Relaxed structures: Pnma Mg2SiO4(100) on P63/mmc WSe2(0001)

2 cells of Mg2SiO4(100) on 6 of WSe2(0001), with [010] along [1-100]; the film is strained by +4.4% and −3.8% in the plane and +0.2% along its normal. The learned potential PET-MAD placed the film on the substrate, for up to three pairs of terminations. DFT then relaxed up to 6 Å on each side of the interface, with the rest of the substrate held and the rest of the film rigid, and the same atoms of each slab alone.

The interface (32 Mg, 64 O, 48 Se, 16 Si and 24 W atoms), relaxed in r2SCAN+rVV10:
184
Lattice="0 5.7146 0 -9.8979 0 0 0 0 60.48" pbc="T T F"
Se -8.242 0.946 7.872
Se -4.942 0.946 7.872
Se -1.643 0.946 7.872
Se -9.892 3.803 7.872
Se -6.592 3.803 7.872
Se -3.293 3.803 7.872
W -9.894 1.898 9.535
W -6.595 1.898 9.535
W -3.296 1.898 9.535
W -8.245 4.755 9.535
W -4.945 4.755 9.535
W -1.646 4.755 9.535
Se -8.245 0.945 11.196
Se -4.945 0.945 11.196
Se -1.646 0.945 11.196
Se -9.894 3.803 11.196
Se -6.595 3.803 11.196
Se -3.296 3.803 11.196
Se -6.599 1.905 14.512
Se -3.299 1.905 14.512
Se 0 1.905 14.512
Se -8.248 4.762 14.512
Se -4.949 4.762 14.512
Se -1.65 4.762 14.512
W -8.248 0.952 16.178
W -4.949 0.952 16.178
W -1.65 0.952 16.178
W -6.599 3.81 16.178
W -3.299 3.81 16.178
W 0 3.81 16.178
Se -6.599 1.905 17.844
Se -3.299 1.905 17.844
Se 0 1.905 17.844
Se -8.248 4.762 17.844
Se -4.949 4.762 17.844
Se -1.65 4.762 17.844
Se -8.248 0.952 21.053
Se -4.949 0.952 21.053
Se -1.65 0.952 21.053
Se -6.599 3.81 21.053
Se -3.299 3.81 21.053
Se 0 3.81 21.053
W -6.599 1.905 22.72
W -3.299 1.905 22.72
W 0 1.905 22.72
W -8.248 4.762 22.72
W -4.949 4.762 22.72
W -1.65 4.762 22.72
Se -8.248 0.952 24.386
Se -4.949 0.952 24.386
Se -1.65 0.952 24.386
Se -6.599 3.81 24.386
Se -3.299 3.81 24.386
Se 0 3.81 24.386
Se -8.242 2.845 27.662
Se -4.95 2.842 27.67
Se -1.649 2.835 27.658
Se -9.89 5.698 27.688
Se -6.597 5.697 27.691
Se -3.304 5.7 27.661
W -9.89 1.918 29.335
W -6.604 1.905 29.34
W -3.296 1.888 29.332
W -8.238 4.716 29.348
W -4.933 4.742 29.337
W -1.671 4.729 29.32
Se -0.015 5.702 30.942
Se -8.246 2.835 31.037
Se -4.941 2.841 30.999
Se -1.655 2.84 31.014
Se -6.591 5.702 31.001
Se -3.287 5.704 31.002
Mg -5.374 5.66 33.562
Mg -0.382 5.662 33.608
O -4.369 1.494 33.844
O -4.366 4.114 33.848
O -9.299 1.504 33.862
O -9.303 4.103 33.859
Si -5.05 2.804 34.54
O -6.657 2.804 34.639
Si -0.095 2.803 34.558
O -1.702 2.802 34.658
O -6.597 5.66 35.02
O -1.65 5.66 35.02
Mg -7.897 1.412 35.487
Mg -2.955 1.407 35.48
Mg -7.898 4.196 35.486
Mg -2.954 4.197 35.48
O -4.306 2.802 36.035
O -9.249 2.804 36.053
O -9.146 5.66 36.419
O -4.193 5.66 36.422
Si -5.816 5.66 36.513
Si -0.871 5.66 36.519
O -6.562 1.223 37.202
O -1.616 1.222 37.205
O -6.562 4.382 37.202
O -1.617 4.382 37.205
Mg -5.442 2.802 37.784
Mg -0.496 2.802 37.787
Mg -7.948 5.659 38.318
Mg -3 5.66 38.318
O -9.04 1.528 38.943
O -4.091 1.528 38.943
O -9.043 4.078 38.944
O -4.094 4.078 38.944
Si -8.291 2.803 39.656
O -6.664 2.803 39.68
Si -3.342 2.803 39.656
O -1.715 2.803 39.68
O -6.849 5.661 40.054
O -1.9 5.661 40.054
Mg -5.461 1.374 40.601
Mg -0.512 1.374 40.601
Mg -5.461 4.231 40.6
Mg -0.512 4.231 40.6
O -9.021 2.802 41.149
O -4.072 2.802 41.149
O -9.207 5.66 41.521
Si -7.58 5.66 41.546
O -4.258 5.66 41.521
Si -2.631 5.66 41.546
O -6.829 1.221 42.258
O -1.88 1.221 42.258
O -6.829 4.385 42.258
O -1.88 4.385 42.258
Mg -7.917 2.803 42.881
Mg -2.968 2.803 42.881
Mg -5.444 5.66 43.391
Mg -0.495 5.66 43.391
O -9.307 1.529 44.014
O -4.358 1.529 44.014
O -9.304 4.078 44.013
O -4.355 4.078 44.013
Si -5.108 2.804 44.725
Si -0.159 2.804 44.725
O -6.735 2.803 44.75
O -1.786 2.803 44.75
O -6.55 5.659 45.123
O -1.601 5.659 45.123
Mg -7.939 1.375 45.671
Mg -2.99 1.375 45.671
Mg -7.939 4.233 45.671
Mg -2.99 4.233 45.671
O -9.326 2.804 46.218
O -4.378 2.804 46.218
O -9.141 5.66 46.592
Si -5.819 5.66 46.615
O -4.192 5.66 46.592
Si -0.87 5.66 46.615
O -6.569 1.221 47.327
O -1.62 1.221 47.327
O -6.57 4.386 47.329
O -1.621 4.386 47.329
Mg -5.478 2.803 47.953
Mg -0.529 2.803 47.953
Mg -7.92 5.659 48.494
Mg -2.971 5.659 48.494
O -9.039 1.526 49.056
O -4.09 1.526 49.056
O -9.04 4.076 49.054
O -4.091 4.076 49.054
Si -8.295 2.802 49.743
Si -3.346 2.802 49.743
O -6.674 2.803 49.85
O -1.725 2.803 49.85
O -6.784 5.659 50.232
O -1.835 5.659 50.232
Mg -5.432 1.336 50.784
Mg -0.483 1.336 50.784
Mg -5.432 4.269 50.784
Mg -0.483 4.269 50.784
O -9.078 2.803 51.24
O -4.129 2.803 51.24
O -9.129 5.659 51.603
O -4.18 5.659 51.603
Si -7.527 5.66 51.733
Si -2.578 5.66 51.733
O -6.843 1.249 52.425
O -1.894 1.249 52.425
O -6.842 4.358 52.427
O -1.893 4.358 52.427
Mg -7.814 2.804 52.653
Mg -2.866 2.804 52.653

The strained slab of Pnma Mg2SiO4(100) alone (32 Mg, 64 O and 16 Si atoms), relaxed in r2SCAN+rVV10:
112
Lattice="0 5.7146 0 -9.8979 0 0 0 0 33.6" pbc="T T F"
Mg -5.332 5.649 7.285
Mg -0.383 5.649 7.285
O -9.312 1.488 7.505
O -4.362 1.488 7.505
O -9.312 4.094 7.505
O -4.363 4.095 7.505
Si -5.047 2.791 8.202
Si -0.098 2.791 8.202
O -6.652 2.791 8.322
O -1.704 2.791 8.322
O -6.603 5.649 8.688
O -1.654 5.649 8.688
Mg -7.902 1.402 9.149
Mg -2.953 1.402 9.149
Mg -7.902 4.181 9.149
Mg -2.953 4.181 9.149
O -9.252 2.791 9.701
O -4.303 2.791 9.701
O -9.149 5.648 10.08
O -4.2 5.648 10.08
Si -5.823 5.649 10.186
Si -0.874 5.649 10.186
O -6.567 1.212 10.871
O -1.618 1.212 10.871
O -6.567 4.371 10.872
O -1.618 4.371 10.872
Mg -5.443 2.791 11.448
Mg -0.494 2.791 11.448
Mg -7.949 5.649 11.987
Mg -3 5.649 11.987
O -9.041 1.517 12.607
O -4.092 1.517 12.607
O -9.044 4.067 12.608
O -4.095 4.067 12.608
Si -8.292 2.792 13.32
O -6.665 2.792 13.344
Si -3.343 2.792 13.32
O -1.716 2.792 13.344
O -6.85 5.65 13.718
O -1.901 5.65 13.718
Mg -5.461 1.363 14.265
Mg -0.512 1.363 14.265
Mg -5.462 4.22 14.265
Mg -0.513 4.22 14.265
O -9.022 2.791 14.813
O -4.073 2.791 14.813
O -9.207 5.649 15.185
Si -7.581 5.65 15.21
O -4.258 5.649 15.185
Si -2.632 5.65 15.21
O -6.83 1.21 15.922
O -1.881 1.21 15.922
O -6.83 4.374 15.922
O -1.881 4.374 15.922
Mg -7.918 2.792 16.545
Mg -2.969 2.792 16.545
Mg -5.445 5.649 17.055
Mg -0.496 5.649 17.055
O -9.308 1.518 17.678
O -4.359 1.518 17.678
O -9.305 4.068 17.677
O -4.356 4.068 17.677
O -6.736 2.793 18.414
Si -5.109 2.794 18.39
O -1.787 2.793 18.414
Si -0.16 2.794 18.39
O -6.551 5.649 18.787
O -1.602 5.649 18.787
Mg -7.94 1.364 19.335
Mg -2.991 1.364 19.335
Mg -7.939 4.222 19.335
Mg -2.99 4.222 19.335
O -9.327 2.793 19.882
O -4.378 2.793 19.882
O -9.142 5.649 20.256
Si -5.82 5.649 20.279
O -4.193 5.649 20.256
Si -0.871 5.649 20.279
O -6.57 1.21 20.991
O -1.621 1.21 20.991
O -6.571 4.375 20.993
O -1.622 4.375 20.993
Mg -5.479 2.792 21.617
Mg -0.53 2.792 21.617
Mg -7.92 5.648 22.158
Mg -2.971 5.648 22.158
O -9.04 1.515 22.72
O -4.091 1.515 22.72
O -9.041 4.066 22.718
O -4.092 4.066 22.718
Si -8.296 2.791 23.407
Si -3.346 2.791 23.407
O -6.674 2.792 23.514
O -1.725 2.792 23.514
O -6.785 5.648 23.896
O -1.836 5.648 23.896
Mg -5.433 1.325 24.448
Mg -0.484 1.325 24.448
Mg -5.432 4.258 24.448
Mg -0.483 4.258 24.448
O -9.079 2.792 24.904
O -4.13 2.792 24.904
O -9.13 5.649 25.267
O -4.181 5.649 25.267
Si -7.528 5.649 25.397
Si -2.579 5.649 25.397
O -6.844 1.238 26.089
O -1.895 1.238 26.089
O -6.843 4.348 26.091
O -1.894 4.348 26.091
Mg -7.815 2.793 26.317
Mg -2.866 2.793 26.317
